Relaxed point defects in ZnV2O6 (C2/m)

Each is one defect in a periodic cell, named by the atoms that it adds and removes. Nearby atoms may have rearranged, and its site needn't be the most stable one. Unless it was free, the lattice is the bulk crystal's, which may come from another functional.

One O vacancy (O47V16Zn8, charge +1, atomic moments summing to 0.9 μB), loosely relaxed in r2SCAN:
71
Lattice="2.3555 -6.9556 -6.1987 9.2644 -3.4778 0.076 -6.9877 -5.2167 6.1607" pbc="T T T"
O 5.95 -8.681 -4.556
O 1.415 -6.987 -4.514
V 9.016 -10.483 -4.074
O 4.144 -10.424 -3.662
O 8.767 -12.238 -3.581
O 4.117 -6.978 -3.613
V 4.737 -8.705 -3.435
O 8.856 -8.72 -3.42
O 2.812 -8.719 -2.759
O 7.449 -10.497 -2.746
O 2.789 -5.226 -2.683
O 7.489 -6.974 -2.61
V 7.197 -12.219 -2.154
V 2.551 -10.459 -2.198
V 2.552 -6.973 -2.177
V 7.433 -8.76 -2.093
V 2.598 -3.486 -2.073
V 7.302 -5.25 -1.99
O 5.556 -8.738 -1.878
O 5.56 -12.161 -1.76
O 0.931 -7.031 -1.76
O 0.941 -10.447 -1.75
O 5.653 -5.261 -1.622
O 0.987 -3.482 -1.577
O 3.462 -10.42 -0.772
O -1.212 -8.747 -0.782
O 3.376 -13.794 -0.699
O -1.152 -12.19 -0.728
O 3.448 -7.043 -0.749
O 3.503 -3.492 -0.667
O -1.176 -5.383 -0.64
O 8.159 -5.259 -0.562
Zn 4.496 -15.328 0.006
Zn 4.616 -12.077 -0.005
Zn -0.033 -10.489 -0.041
Zn 4.594 -8.759 0.013
Zn -0.018 -7.156 -0.032
Zn 4.576 -5.322 -0.034
Zn -0.09 -3.767 -0.011
O -3.513 -10.323 0.611
O 1.191 -5.332 0.635
O 1.142 -12.2 0.676
O 5.784 -10.424 0.715
O 1.148 -8.761 0.655
O 5.81 -7.137 0.657
O 5.846 -3.388 0.684
O -1.022 -10.432 1.649
O 3.631 -12.158 1.727
O 3.626 -8.737 1.75
O -0.975 -7.023 1.681
O 3.681 -5.278 1.68
O -0.965 -3.509 1.681
V -2.626 -3.554 2.034
V 2.001 -12.172 2.118
V -2.643 -10.423 2.051
V 1.988 -8.722 2.112
V -2.604 -6.981 2.087
V 2.036 -5.246 2.075
O 1.805 -10.45 2.72
O -2.83 -8.704 2.68
O 1.804 -6.982 2.682
O -2.796 -5.259 2.674
O 0.436 -5.218 3.415
O -4.224 -6.975 3.485
O 5.049 -7.012 3.491
O 0.491 -8.712 3.565
V 0.216 -6.952 4.024
V -4.422 -5.248 4.066
O -1.425 -6.958 4.387
O 3.24 -8.719 4.659
Zn -2.327 -6.96 6.132

One V vacancy (O48V15Zn8, charge -5), relaxed in r2SCAN:
71
Lattice="2.3555 -6.9556 -6.1987 9.2644 -3.4778 0.076 -6.9877 -5.2167 6.1607" pbc="T T T"
O 1.441 -6.963 -4.622
O 5.962 -8.766 -4.421
V 4.311 -8.664 -4.019
V 9.261 -10.469 -3.713
O 8.652 -8.668 -3.584
O 4.26 -6.94 -3.617
O -0.488 -8.779 -3.475
O 4.137 -10.405 -3.369
O 7.299 -6.939 -2.76
O 2.817 -5.182 -2.675
O 2.817 -8.651 -2.588
O 7.3 -10.445 -2.488
O 0.588 -6.897 -2.174
V 7.079 -12.209 -2.119
V 2.615 -10.328 -2.064
V 7.15 -8.685 -2.08
V 7.153 -5.245 -2.108
V 2.628 -3.53 -2.06
O 0.948 -10.43 -1.738
Zn 2.408 -6.872 -1.705
O 0.967 -3.477 -1.734
O 5.446 -12.233 -1.632
O 5.525 -8.641 -1.632
O 5.559 -5.198 -1.632
O -1.339 -8.961 -0.793
O -1.259 -4.964 -0.766
O 3.403 -14.042 -0.747
O -1.323 -11.986 -0.697
O 8.058 -5.296 -0.674
O 3.456 -10.365 -0.596
O 3.426 -3.532 -0.576
O 3.532 -6.797 -0.249
Zn -0.084 -10.383 -0.019
Zn 4.502 -8.436 0.043
Zn 0.001 -3.525 -0.007
Zn 4.695 -11.959 0.112
Zn 4.647 -5.248 0.224
Zn 4.789 -2.165 0.262
O 1.08 -12.088 0.643
O -3.499 -10.324 0.674
O 1.247 -8.895 0.676
O 1.295 -4.99 0.743
O 1.12 -1.787 0.72
O 5.93 -10.452 0.768
O 5.952 -7.025 0.782
O 5.763 -3.691 0.954
O 3.576 -12.186 1.662
O -1.01 -10.328 1.758
O 3.67 -8.8 1.813
O -0.899 -3.483 1.77
O -0.936 -6.945 2.016
O 3.665 -5.161 2.028
V 1.936 -12.172 2.076
V -2.673 -10.429 2.122
V 2.006 -8.734 2.13
V -2.578 -6.949 2.204
V 1.986 -5.2 2.227
V -2.536 -3.497 2.183
O 1.758 -6.983 2.648
O 1.805 -10.471 2.74
O -2.82 -8.673 2.761
O -2.795 -5.214 2.79
O 4.926 -7.005 3.438
O 0.404 -8.727 3.492
O -4.162 -6.958 3.546
O 0.445 -5.212 3.59
V -4.45 -5.199 4.046
V 0.137 -6.96 4.052
O 3.152 -8.748 4.484
O -1.449 -6.97 4.652
Zn 2.146 -8.769 6.101

One V vacancy (O48V15Zn8, charge -4, atomic moments summing to 0.9 μB), loosely relaxed in r2SCAN:
71
Lattice="2.3555 -6.9556 -6.1987 9.2644 -3.4778 0.076 -6.9877 -5.2167 6.1607" pbc="T T T"
O 1.438 -6.954 -4.597
O 5.967 -8.75 -4.427
V 4.322 -8.663 -4.016
V 9.229 -10.457 -3.746
O 8.656 -8.655 -3.569
O 4.252 -6.947 -3.562
O -0.49 -8.775 -3.478
O 4.129 -10.405 -3.383
O 7.318 -6.928 -2.733
O 2.813 -8.659 -2.577
O 2.815 -5.201 -2.638
O 7.32 -10.441 -2.501
O 0.558 -6.9 -2.157
V 7.104 -12.208 -2.093
V 2.607 -10.354 -2.057
V 7.17 -8.681 -2.067
V 7.164 -5.237 -2.082
V 2.628 -3.524 -2.044
Zn 2.375 -6.906 -1.816
O 0.945 -10.428 -1.726
O 0.971 -3.478 -1.715
O 5.46 -12.225 -1.647
O 5.53 -8.645 -1.644
O 5.56 -5.211 -1.606
O -1.336 -8.934 -0.757
O 3.418 -14.012 -0.741
O -1.303 -12.009 -0.685
O 8.066 -5.269 -0.653
O -1.262 -4.978 -0.742
O 3.448 -10.389 -0.595
O 3.44 -3.528 -0.569
O 3.551 -6.838 -0.381
Zn -0.075 -10.379 -0.008
Zn 4.555 -8.528 0.039
Zn 0 -3.519 0.002
Zn 4.691 -12.012 0.103
Zn 4.679 -5.231 0.216
Zn 4.77 -2.121 0.254
O 1.1 -12.063 0.658
O -3.505 -10.372 0.681
O 1.24 -8.867 0.679
O 1.272 -5.029 0.726
O 1.12 -1.773 0.73
O 5.898 -10.449 0.757
O 5.898 -7.001 0.773
O 5.769 -3.651 0.958
O 3.597 -12.189 1.682
O -1.012 -10.344 1.756
O 3.663 -8.749 1.78
O -0.924 -3.481 1.758
O 3.653 -5.192 1.949
O -0.963 -6.955 1.996
V 1.954 -12.155 2.089
V -2.666 -10.444 2.127
V 2.001 -8.724 2.131
V -2.598 -6.956 2.191
V 1.974 -5.2 2.207
V -2.561 -3.493 2.167
O 1.75 -6.977 2.645
O 1.819 -10.455 2.755
O -2.848 -8.695 2.751
O -2.811 -5.212 2.771
O 0.397 -8.723 3.503
O -4.158 -6.962 3.549
O 4.943 -6.997 3.465
O 0.436 -5.212 3.573
V 0.142 -6.959 4.062
V -4.434 -5.201 4.059
O 3.165 -8.738 4.486
O -1.444 -6.967 4.657
Zn 2.181 -8.736 6.122

One interstitial Zn atom (O48V16Zn9, charge +1, atomic moments summing to 1 μB), loosely relaxed in r2SCAN:
73
Lattice="2.3555 -6.9556 -6.1987 9.2644 -3.4778 0.076 -6.9877 -5.2167 6.1607" pbc="T T T"
O 1.402 -6.992 -4.504
O 6.002 -8.736 -4.439
V 9.046 -10.437 -3.983
V 4.382 -8.706 -4.021
O 4.157 -10.425 -3.395
O -0.435 -8.66 -3.408
O 8.823 -8.73 -3.41
O 4.202 -6.962 -3.443
O 2.796 -5.195 -2.772
O 7.429 -6.975 -2.72
O 7.366 -10.427 -2.584
O 2.826 -8.661 -2.588
V 2.607 -3.485 -2.151
V 2.573 -6.904 -2.128
V 7.21 -5.255 -2.128
V 7.189 -12.164 -2.01
V 2.597 -10.422 -2.048
V 7.223 -8.71 -2.031
O 0.933 -6.903 -1.755
O 0.929 -10.432 -1.746
O 5.607 -5.225 -1.66
O 0.993 -3.488 -1.719
O 5.545 -12.226 -1.605
O 5.597 -8.612 -1.586
O 3.325 -14.183 -0.733
O -1.202 -12.242 -0.734
O -1.218 -8.691 -0.653
O 3.389 -6.719 -0.661
O 8.109 -5.276 -0.705
O -1.154 -5.189 -0.684
O 3.479 -3.444 -0.71
O 3.358 -10.419 -0.577
Zn 4.573 -12.816 -0.06
Zn -0.063 -10.449 -0.067
Zn 4.658 -8.087 0.011
Zn 0.043 -6.885 -0.008
Zn 0.037 -3.514 0.016
Zn 4.61 -1.772 0
Zn -0.014 -0.236 -0.032
Zn 4.64 -5.036 0.083
O 1.106 -12.285 0.604
O -3.379 -10.621 0.62
O 1.145 -8.646 0.604
O 1.183 -5.169 0.734
O 1.171 -1.784 0.725
O 6.027 -10.377 0.791
O 5.887 -6.756 0.804
O 5.799 -3.471 0.777
Zn 4.109 -10.453 1.34
O 3.683 -12.292 1.586
O 3.712 -8.608 1.64
O -0.918 -10.489 1.695
O -0.791 -6.915 1.788
O 3.662 -5.18 1.804
O -0.914 -3.436 1.754
V 1.908 -12.237 2.067
V -2.561 -10.468 2.081
V 1.927 -8.689 2.073
V -2.426 -6.938 2.179
V 2.03 -5.206 2.191
V -2.532 -3.425 2.189
O 1.945 -10.47 2.549
O -2.759 -8.716 2.618
O 1.815 -6.955 2.713
O -2.777 -5.183 2.692
O -4.243 -6.967 3.337
O 0.431 -8.766 3.387
O 5.074 -6.941 3.6
O 0.477 -5.238 3.623
V 0.185 -7.007 3.987
V -4.404 -5.207 4.023
O -1.475 -7.008 4.34
O 3.23 -8.728 4.493

One interstitial V atom (O48V17Zn8, charge +5), loosely relaxed in r2SCAN:
73
Lattice="2.3555 -6.9556 -6.1987 9.2644 -3.4778 0.076 -6.9877 -5.2167 6.1607" pbc="T T T"
O 6.079 -8.705 -4.403
O 1.418 -7.062 -4.444
V 9.06 -10.479 -3.957
V 4.489 -8.714 -3.921
O -0.477 -8.711 -3.397
O 8.919 -8.691 -3.425
O 4.162 -6.977 -3.384
O 4.236 -10.422 -3.291
O 7.56 -6.857 -2.776
O 2.762 -5.177 -2.781
O 7.459 -10.387 -2.513
V 2.335 -10.426 -2.391
O 2.811 -8.7 -2.44
V 7.186 -12.17 -2.073
V 7.293 -8.642 -2.064
V 2.537 -6.881 -2.116
V 2.551 -3.466 -2.144
V 7.186 -5.251 -2.02
O 5.492 -12.268 -1.807
O 0.886 -6.878 -1.787
O 5.644 -8.54 -1.716
O 0.959 -3.484 -1.702
O 0.955 -10.461 -1.497
O 5.601 -5.245 -1.544
O 3.264 -14.183 -0.692
O -1.196 -12.294 -0.722
O -1.382 -8.878 -0.672
O -1.152 -5.025 -0.683
O 3.457 -3.376 -0.717
O 3.326 -6.654 -0.638
O 8.129 -5.299 -0.624
O 3.447 -10.466 -0.497
Zn 4.688 -12.886 -0.189
Zn 4.71 -7.954 -0.163
Zn -0.312 -10.512 -0.039
Zn 0.151 -6.582 -0.033
Zn 4.582 -1.799 -0.041
Zn 4.54 -4.914 0.071
Zn 0.068 -3.43 0.119
Zn 0.068 -0.316 0.061
O 1.175 -12.46 0.598
O -3.401 -10.699 0.615
O 1.127 -8.442 0.599
O 6.041 -6.871 0.777
O 5.825 -3.454 0.815
O 5.697 -10.399 0.89
O 1.202 -5.074 0.875
O 1.207 -1.853 0.857
V 3.971 -10.426 1.068
O 3.754 -12.239 1.503
O 3.718 -8.612 1.481
O -0.949 -6.943 1.535
O -0.957 -10.521 1.768
O 3.734 -5.191 1.817
V 1.981 -12.303 2.014
V 1.946 -8.605 1.992
V -2.614 -10.515 2.093
O -0.839 -3.442 2.111
O 2.21 -10.439 2.155
V -2.628 -3.488 2.234
V -2.387 -7 2.314
V 2.131 -5.149 2.299
O -2.793 -8.72 2.58
O 1.815 -6.971 2.736
O -2.748 -5.247 2.708
O -4.348 -6.967 3.301
O 0.531 -8.852 3.357
O 5.073 -7.015 3.508
O 0.444 -5.259 3.681
V 0.243 -7.052 4
V -4.436 -5.266 4.049
O -1.479 -7.094 4.164
O 3.213 -8.72 4.533

One interstitial V atom (O48V17Zn8, charge +4, atomic moments summing to 1 μB), loosely relaxed in r2SCAN:
73
Lattice="2.3555 -6.9556 -6.1987 9.2644 -3.4778 0.076 -6.9877 -5.2167 6.1607" pbc="T T T"
O 6.071 -8.708 -4.419
O 1.409 -7.048 -4.45
V 9.051 -10.45 -3.956
V 4.491 -8.718 -3.921
O -0.476 -8.701 -3.391
O 8.878 -8.702 -3.408
O 4.167 -6.976 -3.379
O 4.238 -10.422 -3.298
O 7.552 -6.858 -2.755
O 2.757 -5.177 -2.779
O 7.448 -10.397 -2.49
V 2.348 -10.42 -2.373
O 2.814 -8.694 -2.443
V 2.549 -3.463 -2.151
V 7.184 -12.173 -2.065
V 2.546 -6.877 -2.111
V 7.319 -8.649 -2.043
V 7.184 -5.252 -2.01
O 5.494 -12.266 -1.79
O 0.898 -6.879 -1.784
O 5.66 -8.534 -1.705
O 0.96 -3.472 -1.701
O 0.945 -10.446 -1.518
O 5.591 -5.248 -1.544
O 3.27 -14.187 -0.694
O -1.215 -12.284 -0.742
O -1.382 -8.886 -0.666
O -1.132 -5.043 -0.657
O 3.451 -3.378 -0.717
O 3.34 -6.659 -0.633
O 8.128 -5.297 -0.609
O 3.474 -10.458 -0.538
Zn 4.689 -12.903 -0.178
Zn 4.713 -7.974 -0.139
Zn -0.296 -10.52 -0.032
Zn 0.187 -6.614 -0.012
Zn 4.538 -4.913 0.076
Zn 0.073 -3.429 0.127
Zn 0.062 -0.314 0.057
O 1.126 -12.417 0.569
O -3.392 -10.71 0.619
O 1.087 -8.474 0.567
O 6.046 -6.862 0.787
O 5.81 -3.456 0.812
O 5.742 -10.41 0.869
O 1.207 -5.067 0.863
O 1.204 -1.842 0.854
V 3.991 -10.435 1.034
O 3.776 -12.222 1.481
O 3.759 -8.666 1.484
O -0.927 -6.936 1.565
O -0.958 -10.524 1.771
O 3.734 -5.197 1.825
V 1.939 -12.262 1.992
V 1.895 -8.642 1.98
V -2.609 -10.511 2.1
O 2.221 -10.456 2.133
O -0.835 -3.434 2.114
V -2.621 -3.474 2.243
V -2.4 -6.993 2.281
V 2.125 -5.17 2.299
O -2.784 -8.724 2.592
O 1.779 -6.947 2.744
O -2.74 -5.243 2.712
O -4.336 -6.97 3.295
O 0.512 -8.854 3.378
O 5.074 -7.011 3.5
O 0.435 -5.238 3.696
V 0.243 -7.045 3.997
V -4.448 -5.265 4.025
O -1.477 -7.091 4.167
O 3.202 -8.723 4.517
Zn -2.394 -7.013 6.109

O in place of one Zn atom (O49V16Zn7, charge +2), loosely relaxed in r2SCAN:
72
Lattice="2.3555 -6.9556 -6.1987 9.2644 -3.4778 0.076 -6.9877 -5.2167 6.1607" pbc="T T T"
O 1.399 -6.873 -4.757
O 6.094 -8.671 -4.464
V 4.425 -8.792 -4.152
V 8.735 -10.456 -4.002
O 4.119 -6.982 -3.708
O -0.318 -8.663 -3.608
O 8.887 -8.724 -3.54
O 4.268 -10.483 -3.446
O 2.834 -8.718 -2.812
O 2.733 -5.277 -2.839
O 7.369 -10.443 -2.728
O 7.508 -6.925 -2.551
V 2.63 -7.012 -2.163
V 7.216 -12.197 -2.061
V 2.625 -10.428 -2.11
V 7.235 -8.669 -2.077
V 2.572 -3.494 -2.134
O 1.007 -7.014 -1.757
O 0.889 -3.524 -1.819
O 1 -10.366 -1.72
O 5.626 -8.678 -1.657
O 5.608 -12.169 -1.643
O 5.628 -5.31 -1.62
O 3.483 -10.407 -0.664
O -1.147 -8.675 -0.71
O 3.483 -6.995 -0.726
O -1.145 -5.339 -0.741
O 3.322 -3.758 -0.695
O 3.321 -13.639 -0.596
O -1.231 -11.943 -0.598
Zn -0.009 -13.446 0.03
Zn 4.587 -12.094 0.045
Zn 0.041 -10.301 0.015
Zn 4.652 -8.751 0.037
Zn 0.054 -7.051 0.029
Zn 4.515 -5.318 0.027
O 7.905 -4.905 -0.02
Zn 0.167 -3.784 -0.028
O 8.698 -4.068 0.424
O -3.403 -10.219 0.585
O 1.336 -2.089 0.597
O 5.78 -6.994 0.719
O 1.22 -5.355 0.724
O 5.685 -3.552 0.722
O 1.233 -11.991 0.814
O 5.824 -10.437 0.789
O 1.179 -8.691 0.852
O -0.958 -3.488 1.543
O 3.714 -8.68 1.74
O 3.741 -12.057 1.831
O -0.968 -7.006 1.761
O 3.691 -5.303 1.807
O -0.917 -10.381 1.885
V -2.578 -3.512 2.04
V -2.795 -10.439 2.062
V -2.595 -6.961 2.16
V 2.053 -5.267 2.192
V 2.121 -12.114 2.251
V 2.132 -8.662 2.264
O -2.827 -8.727 2.737
O -2.782 -5.193 2.686
O 1.83 -10.386 2.831
O 1.816 -6.962 2.853
V -0.119 -10.386 3.468
O 5.131 -6.899 3.519
O 0.385 -5.186 3.477
O -4.092 -6.942 3.637
O 0.396 -8.717 3.725
V -4.382 -5.169 4.092
V 0.181 -6.891 4.181
O 3.266 -8.639 4.392
O -1.466 -6.9 4.578

O in place of one Zn atom (O49V16Zn7, charge -2), loosely relaxed in r2SCAN:
72
Lattice="2.3555 -6.9556 -6.1987 9.2644 -3.4778 0.076 -6.9877 -5.2167 6.1607" pbc="T T T"
O 1.98 -6.984 -5.521
O 6.077 -8.726 -4.454
O 1.426 -6.962 -4.308
V 8.916 -10.444 -4.054
V 4.411 -8.754 -4.113
O 4.132 -6.978 -3.647
O 8.772 -12.211 -3.476
O 8.783 -8.677 -3.501
O 4.259 -10.482 -3.426
O 2.814 -8.738 -2.752
O 7.47 -10.44 -2.697
O 7.386 -6.978 -2.723
O 2.828 -5.224 -2.725
V 2.6 -6.981 -2.203
V 7.278 -12.179 -2.065
V 2.587 -10.445 -2.104
V 7.226 -8.678 -2.119
V 7.196 -5.234 -2.064
V 2.582 -3.492 -2.115
O 0.938 -3.549 -1.753
O 5.643 -12.13 -1.696
O 5.594 -8.73 -1.695
O 0.984 -6.972 -1.717
O 5.525 -5.242 -1.737
O 0.966 -10.387 -1.647
O 3.483 -7.007 -0.768
O -1.178 -5.218 -0.751
O 3.477 -10.437 -0.676
O -1.13 -8.655 -0.696
O 3.415 -3.514 -0.665
O 3.348 -13.584 -0.628
O -1.255 -12.149 -0.62
O 7.925 -5.522 -0.629
Zn -0.055 -13.835 -0.029
Zn 4.674 -12.159 0.048
Zn -0.033 -10.445 0.032
Zn 4.619 -8.72 0.014
Zn 0.037 -6.961 0.014
Zn 4.608 -5.249 -0.034
Zn -0.039 -3.488 -0.016
O 1.182 -12.104 0.687
O -3.278 -10.127 0.656
O 5.77 -7.024 0.719
O 1.146 -5.234 0.702
O 5.805 -3.524 0.661
O 1.317 -2.074 0.656
O 5.8 -10.441 0.775
O 1.167 -8.634 0.82
O 3.661 -8.687 1.729
O -0.972 -6.944 1.705
O 3.657 -5.27 1.668
O -1.008 -3.514 1.721
O 3.668 -12.125 1.774
O -0.892 -10.387 1.775
V 2.025 -12.155 2.141
V -2.561 -10.403 2.1
V -2.597 -6.959 2.143
V 2.037 -5.215 2.13
V -2.646 -3.508 2.093
V 2.056 -8.673 2.248
O -2.833 -5.225 2.717
O 1.809 -10.427 2.764
O -2.777 -8.659 2.76
O 1.826 -6.913 2.789
O -4.206 -6.964 3.52
O 0.364 -5.177 3.452
O 5.09 -6.953 3.583
O 0.508 -8.669 3.697
V -4.439 -5.223 4.088
V 0.231 -6.903 4.153
O 3.214 -8.674 4.407
O -1.435 -6.928 4.5

O in place of one Zn atom (O49V16Zn7, charge +1, atomic moments summing to 0.9 μB), loosely relaxed in r2SCAN:
72
Lattice="2.3555 -6.9556 -6.1987 9.2644 -3.4778 0.076 -6.9877 -5.2167 6.1607" pbc="T T T"
O 1.353 -6.957 -4.606
O 6.097 -8.695 -4.486
V 4.432 -8.808 -4.155
V 8.859 -10.445 -4.045
O 4.135 -6.99 -3.725
O -0.423 -8.688 -3.555
O 8.787 -8.683 -3.52
O 4.279 -10.494 -3.431
O 2.73 -5.284 -2.851
O 2.835 -8.732 -2.801
O 7.448 -10.429 -2.685
O 7.507 -6.889 -2.522
V 2.612 -7.023 -2.19
V 7.26 -12.179 -2.059
V 2.606 -10.435 -2.113
V 7.278 -8.668 -2.066
V 2.57 -3.513 -2.13
O 0.893 -3.536 -1.805
O 5.63 -12.147 -1.68
O 0.987 -10.372 -1.693
O 5.646 -8.689 -1.691
O 1.001 -7.01 -1.736
O 5.595 -5.296 -1.644
O 3.493 -6.994 -0.765
O 3.483 -10.413 -0.675
O -1.143 -8.67 -0.68
O -1.133 -5.305 -0.703
O 3.333 -3.781 -0.699
O 3.32 -13.614 -0.597
O -1.254 -11.958 -0.576
O 7.977 -4.909 -0.154
Zn -0.009 -13.441 0.033
Zn 4.607 -12.088 0.016
Zn 0.034 -10.282 0.034
Zn 4.678 -8.745 0.001
Zn 4.548 -5.326 0.03
Zn 0.153 -3.749 0.014
Zn 0.049 -7.026 0.056
O 8.665 -3.964 0.268
O -3.404 -10.222 0.573
O 1.346 -2.139 0.608
O 5.795 -6.988 0.713
O 1.216 -5.346 0.747
O 5.756 -3.602 0.711
O 1.213 -11.973 0.807
O 5.813 -10.444 0.782
O 1.166 -8.666 0.861
O -0.974 -3.518 1.628
O 3.707 -8.667 1.687
O 3.722 -12.079 1.813
O -0.985 -6.991 1.78
O 3.699 -5.305 1.787
O -0.921 -10.376 1.886
V -2.798 -10.455 2.051
V -2.599 -3.495 2.066
V 2.105 -12.109 2.245
V -2.616 -6.966 2.165
V 2.075 -5.267 2.205
V 2.146 -8.653 2.261
O -2.839 -8.733 2.726
O -2.829 -5.211 2.7
O 1.836 -10.372 2.811
O 1.832 -6.958 2.864
V -0.123 -10.373 3.481
O 5.121 -6.921 3.55
O 0.372 -5.191 3.482
O -4.099 -6.962 3.645
O 0.376 -8.697 3.705
V -4.377 -5.179 4.1
V 0.177 -6.886 4.187
O 3.26 -8.66 4.342
O -1.47 -6.903 4.591

O in place of one Zn atom (O49V16Zn7, charge -1, atomic moments summing to 0.9 μB), loosely relaxed in r2SCAN:
72
Lattice="2.3555 -6.9556 -6.1987 9.2644 -3.4778 0.076 -6.9877 -5.2167 6.1607" pbc="T T T"
O 1.929 -6.98 -5.514
O 6.068 -8.724 -4.464
O 1.464 -6.974 -4.289
V 4.398 -8.753 -4.122
V 8.842 -10.443 -4.041
O 4.133 -6.98 -3.64
O 8.829 -12.169 -3.501
O 8.834 -8.72 -3.545
O 4.256 -10.478 -3.433
O 7.424 -10.443 -2.737
O 2.831 -8.736 -2.741
O 7.405 -6.998 -2.732
O 2.844 -5.229 -2.711
V 2.619 -6.982 -2.184
V 7.257 -12.186 -2.07
V 2.589 -10.444 -2.097
V 7.204 -8.679 -2.123
V 7.201 -5.238 -2.06
V 2.587 -3.49 -2.115
O 0.938 -3.559 -1.769
O 5.637 -12.135 -1.675
O 0.966 -10.382 -1.653
O 5.591 -8.716 -1.671
O 0.995 -6.974 -1.727
O 5.538 -5.255 -1.718
O -1.176 -5.239 -0.776
O 3.473 -10.431 -0.666
O -1.135 -8.65 -0.715
O 3.479 -7.012 -0.734
O 3.413 -3.517 -0.66
O 3.354 -13.591 -0.608
O -1.256 -12.126 -0.636
O 7.945 -5.529 -0.632
Zn -0.112 -13.792 -0.06
Zn -0.038 -10.43 0.03
Zn 4.612 -8.733 0.034
Zn 0.051 -6.97 0.008
Zn 4.56 -5.291 -0.044
Zn -0.023 -3.527 -0.034
Zn 4.668 -12.134 0.064
O 1.286 -2.051 0.65
O 1.192 -12.097 0.694
O -3.304 -10.141 0.663
O 5.791 -7.022 0.723
O 1.152 -5.239 0.696
O 5.8 -3.533 0.669
O 5.799 -10.437 0.776
O 1.174 -8.636 0.816
O -0.97 -6.947 1.693
O 3.66 -5.268 1.686
O -0.989 -3.518 1.712
O 3.674 -12.117 1.786
O -0.897 -10.39 1.774
O 3.667 -8.682 1.754
V 2.032 -12.135 2.139
V -2.564 -10.403 2.101
V -2.589 -6.96 2.14
V 2.031 -5.215 2.13
V -2.624 -3.517 2.087
V 2.054 -8.665 2.25
O -2.821 -5.22 2.707
O 1.81 -10.427 2.766
O -2.775 -8.66 2.76
O 1.82 -6.914 2.794
O -4.201 -6.956 3.528
O 0.374 -5.182 3.464
O 5.102 -6.932 3.555
O 0.505 -8.675 3.702
V -4.446 -5.214 4.072
V 0.237 -6.904 4.169
O 3.212 -8.654 4.413
O -1.428 -6.93 4.512

O in place of one V atom (O49V15Zn8, charge -1), loosely relaxed in r2SCAN:
72
Lattice="2.3555 -6.9556 -6.1987 9.2644 -3.4778 0.076 -6.9877 -5.2167 6.1607" pbc="T T T"
O 1.364 -6.97 -4.624
O 6.025 -8.773 -4.405
V 9.032 -10.429 -4.102
V 4.347 -8.679 -4.064
O 4.277 -6.972 -3.633
O 8.816 -12.16 -3.5
O 4.241 -10.497 -3.485
O 8.856 -8.725 -3.46
O 7.424 -10.447 -2.689
O 2.862 -8.835 -2.747
O 7.443 -6.978 -2.658
O 2.86 -5.131 -2.749
V 2.607 -3.527 -2.159
V 7.268 -12.157 -2.06
V 2.632 -10.422 -2.074
V 7.205 -8.716 -2.108
V 7.193 -5.224 -2.099
O 0.931 -3.491 -1.803
O 5.636 -12.188 -1.666
O 5.584 -8.669 -1.65
O 2.346 -7.006 -1.682
O 5.557 -5.28 -1.676
O 0.994 -10.409 -1.636
O 1.032 -6.994 -1.631
O -1.168 -5.308 -0.764
O 3.455 -13.875 -0.685
O -1.181 -12.174 -0.674
O -1.133 -8.604 -0.698
O 8.062 -5.231 -0.671
O 3.433 -3.48 -0.672
O 3.528 -10.459 -0.626
O 2.948 -7.007 -0.543
Zn 0.046 -3.454 -0.068
Zn 4.636 -12.212 0.025
Zn 4.623 -5.049 -0.003
Zn 0.035 -10.445 0.066
Zn 4.668 -8.861 0.054
Zn -0.037 -6.944 0.117
Zn 4.556 -1.757 0.063
O -3.458 -10.426 0.638
O 1.188 -12.169 0.748
O 5.872 -10.444 0.727
O 1.14 -8.704 0.745
O 5.686 -6.972 0.686
O 1.117 -5.195 0.675
O 5.788 -3.452 0.668
O 1.169 -1.772 0.66
O 3.64 -5.272 1.649
O -1.052 -3.501 1.563
O 3.696 -12.145 1.742
O -0.959 -10.364 1.748
O 3.654 -8.678 1.705
O -0.938 -6.916 1.827
V -2.664 -3.469 2.017
V -2.633 -10.478 2.108
V -2.603 -6.952 2.133
V 2.015 -5.215 2.104
V 2.067 -12.175 2.175
V 2.033 -8.686 2.167
O 1.825 -10.427 2.73
O -2.78 -8.652 2.683
O 1.813 -6.951 2.712
O -2.833 -5.182 2.671
O 0.429 -8.687 3.547
O -4.156 -6.925 3.469
O 0.426 -5.214 3.499
O -4.142 -3.456 3.497
V 0.204 -6.931 4.091
V -4.352 -5.212 4.06
O 3.25 -8.679 4.472
O -1.417 -6.918 4.542
Zn 2.324 -8.686 6.178
